Relaxed structures: Ama2 Sr2GeSe4(100) on F-43m SiC(110)

2 cells of Sr2GeSe4(100) on 6 of SiC(110), with [001] along [1-1-1]; the film is strained by +1.3% and +0.9% in the plane and −0.7% along its normal. The learned potential PET-MAD placed the film on the substrate, for up to three pairs of terminations. DFT then relaxed up to 6 Å on each side of the interface, with the rest of the substrate held and the rest of the film rigid, and the same atoms of each slab alone.

The interface (72 C, 8 Ge, 32 Se, 72 Si and 16 Sr atoms), relaxed in r2SCAN+rVV10:
200
Lattice="6.1523 4.3503 0 -6.1523 8.7007 0 0 0 51.84" pbc="T T F"
C -0.002 1.129 6.799
C -3.079 5.479 6.799
C -0.002 5.479 6.799
C 3.074 5.479 6.799
C -3.079 9.83 6.799
C -0.002 9.83 6.799
Si 1.534 1.952 7.037
Si -1.542 6.303 7.037
Si 1.534 6.303 7.037
Si 4.61 6.303 7.037
Si -1.542 10.653 7.037
Si 1.534 10.653 7.037
Si -0.001 0.003 8.268
C -1.54 3.291 8.306
C 1.536 3.291 8.306
C 4.612 3.291 8.306
Si -3.077 4.353 8.268
Si -0.001 4.353 8.268
Si 3.075 4.353 8.268
C -4.616 7.641 8.306
C -1.54 7.641 8.306
C 1.536 7.641 8.306
Si -3.077 8.703 8.268
Si -0.001 8.703 8.268
C -0.002 1.084 9.85
Si 1.537 2.173 9.877
C -3.078 5.435 9.85
C -0.002 5.435 9.85
C 3.075 5.435 9.85
Si -1.539 6.523 9.877
Si 1.537 6.523 9.877
Si 4.613 6.523 9.877
C -3.078 9.785 9.85
C -0.002 9.785 9.85
Si -1.539 10.873 9.877
Si 1.537 10.873 9.877
Si -0.001 0.002 11.391
C -1.54 3.267 11.395
C 1.536 3.267 11.395
C 4.613 3.267 11.395
Si -3.077 4.353 11.391
Si -0.001 4.353 11.391
Si 3.075 4.353 11.391
C -4.616 7.617 11.395
C -1.54 7.617 11.395
C 1.536 7.617 11.395
Si -3.077 8.703 11.391
Si -0.001 8.703 11.391
C 0 1.088 12.93
Si -1.538 2.175 12.93
Si 1.538 2.175 12.93
C -3.076 5.438 12.93
C 0 5.438 12.93
C 3.076 5.438 12.93
Si -4.614 6.526 12.93
Si -1.538 6.525 12.93
Si 1.538 6.525 12.93
C -3.076 9.788 12.93
C 0 9.788 12.93
Si -1.538 10.876 12.93
Si 0 0 14.468
C -1.538 3.263 14.468
C 1.538 3.263 14.468
C 4.614 3.263 14.468
Si -3.076 4.35 14.468
Si 0 4.35 14.468
Si 3.076 4.35 14.468
C -4.614 7.613 14.468
C -1.538 7.613 14.468
C 1.538 7.613 14.468
Si -3.076 8.701 14.468
Si 0 8.701 14.468
C 0 1.088 16.006
Si -1.538 2.175 16.006
Si 1.538 2.175 16.006
C -3.076 5.438 16.006
C 0 5.438 16.006
C 3.076 5.438 16.006
Si -4.614 6.526 16.006
Si -1.538 6.525 16.006
Si 1.538 6.525 16.006
C -3.076 9.788 16.006
C 0 9.788 16.006
Si -1.538 10.876 16.006
Si 0 0 17.544
C -1.538 3.263 17.544
C 1.538 3.263 17.544
C 4.614 3.263 17.544
Si -3.076 4.35 17.544
Si 0 4.35 17.544
Si 3.076 4.35 17.544
C -4.614 7.613 17.544
C -1.538 7.613 17.544
C 1.538 7.613 17.544
Si -3.076 8.701 17.544
Si 0 8.701 17.544
C -0.001 1.093 19.072
Si 1.541 2.176 19.081
C -3.079 5.437 19.098
C -0.002 5.444 19.08
C 3.074 5.443 19.076
Si -4.607 6.532 19.099
Si -1.544 6.529 19.091
Si 1.537 6.53 19.084
Si 4.607 6.532 19.08
C -3.076 9.786 19.092
C 0.001 9.795 19.085
Si -1.542 10.877 19.086
C -1.553 3.258 20.608
C 1.54 3.259 20.609
C 4.615 3.262 20.621
Si -0.012 4.335 20.596
Si 3.071 4.346 20.597
C -4.607 7.61 20.648
C -1.543 7.604 20.637
C 1.532 7.601 20.627
Si -6.145 8.696 20.589
Si -3.07 8.705 20.644
Si 0 8.692 20.603
Si 3.063 8.702 20.649
C 0.012 1.143 22.111
Si -1.542 2.183 22.178
Si 1.564 2.189 22.19
C -3.1 5.43 22.244
C -0.03 5.438 22.161
C 3.071 5.465 22.157
Si -1.57 6.506 22.211
Si 1.506 6.5 22.196
C -3.062 9.812 22.202
C 0.004 9.839 22.177
Si -1.538 10.897 22.205
Si -4.599 6.553 22.253
Si -0.02 4.09 23.43
Si -0.01 8.459 23.377
Si 0.014 12.936 23.409
Si 3.075 4.18 23.47
C -1.537 3.226 23.669
C 1.55 3.302 23.661
C 4.653 3.347 23.691
C -1.559 7.632 23.69
C 1.474 7.572 23.689
Si 3.054 8.494 23.678
Si -3.07 8.658 23.707
C -4.633 7.7 23.766
Se -2.656 10.092 25.664
Se -3.17 5.056 25.818
Sr -0.84 6.96 26.117
Sr 0.265 11.196 26.098
Se 2.117 5.632 26.921
Se -0.033 1.11 27.16
Ge 2.326 7.871 27.618
Ge -3.871 9.464 27.597
Se -3.459 7.246 28.043
Se 0.266 8.863 28.171
Sr 0.535 3.71 28.687
Se -3.065 10.83 29.421
Se -2.405 3.786 29.477
Sr 4.267 5.025 29.809
Sr -1.701 7.877 30.289
Se 0.842 5.957 30.804
Se -5.31 8.132 30.804
Sr 2.125 1.559 32.744
Se -0.761 2.893 32.742
Se 3.726 4.094 32.743
Ge -0.291 5.214 32.742
Se -2.427 6.269 32.743
Sr 2.125 8.084 32.744
Se -0.761 9.419 32.742
Ge -0.291 11.739 32.742
Se 0.842 5.958 34.68
Se -5.311 8.133 34.68
Sr 4.378 5.607 35.297
Sr -1.775 7.782 35.297
Se -2.62 4.327 35.915
Se -2.62 10.852 35.915
Se 0.106 1.674 37.854
Sr -0.19 4.84 37.852
Se 2.739 5.502 37.854
Se -3.414 7.677 37.854
Ge 2.454 7.867 37.854
Se 0.106 8.199 37.854
Ge -3.698 10.042 37.854
Sr -0.19 11.366 37.852
Se -2.618 4.327 39.791
Se -2.618 10.852 39.791
Sr 4.386 5.636 40.409
Sr -1.839 7.696 40.484
Se 0.783 6.027 40.941
Se -5.375 8.02 40.955
Sr 1.984 8.427 42.548
Se 3.56 4.034 42.834
Sr -3.989 10.067 42.777
Se -0.567 3.05 42.947
Ge -0.424 11.74 42.913
Ge -0.174 5.419 43.02
Se -0.868 9.449 43.067
Se -2.31 6.356 43.28
Se 1.232 6.263 44.733
Se -5.535 8.3 44.826
Sr 4.272 5.733 45.039

The strained slab of Ama2 Sr2GeSe4(100) alone (8 Ge, 32 Se and 16 Sr atoms), relaxed in r2SCAN+rVV10:
56
Lattice="6.1523 4.3503 0 -6.1523 8.7007 0 0 0 33.6" pbc="T T F"
Sr -1.714 7.653 7.045
Se -2.566 10.584 7.267
Se -2.212 4.61 7.366
Se 2.841 5.582 8.805
Se 0.072 1.545 9.022
Ge 2.673 7.908 9.078
Se 0.3 8.337 9.154
Ge -3.765 9.895 9.182
Se -3.546 7.518 9.261
Sr -0.383 11.453 9.301
Sr 0.07 4.579 9.538
Se -2.768 10.833 11.141
Se -2.585 4.255 11.161
Sr 4.265 5.566 11.607
Sr -1.753 7.778 11.682
Se 0.828 5.956 12.3
Se -5.324 8.131 12.3
Sr 2.111 1.558 14.24
Se -0.775 2.893 14.238
Se 3.711 4.094 14.239
Ge -0.306 5.214 14.237
Se -2.441 6.269 14.239
Sr 2.111 8.084 14.24
Se -0.775 9.418 14.238
Ge -0.306 11.739 14.237
Se 0.827 5.958 16.175
Se -5.325 8.133 16.175
Sr 4.363 5.607 16.792
Sr -1.789 7.782 16.792
Se -2.635 4.326 17.41
Se -2.635 10.852 17.41
Se 0.091 1.673 19.349
Sr -0.205 4.84 19.347
Se 2.724 5.501 19.349
Se -3.428 7.676 19.349
Ge 2.44 7.867 19.349
Se 0.091 8.199 19.349
Ge -3.713 10.042 19.349
Sr -0.204 11.366 19.347
Se -2.632 4.326 21.287
Se -2.632 10.852 21.287
Sr 4.372 5.636 21.904
Sr -1.853 7.696 21.979
Se 0.768 6.027 22.436
Se -5.39 8.02 22.45
Sr 1.969 8.427 24.044
Se 3.546 4.033 24.33
Sr -4.003 10.066 24.273
Se -0.582 3.05 24.443
Ge -0.439 11.739 24.409
Ge -0.189 5.419 24.515
Se -0.883 9.449 24.562
Se -2.324 6.356 24.775
Se 1.218 6.262 26.229
Se -5.55 8.3 26.322
Sr 4.257 5.733 26.534
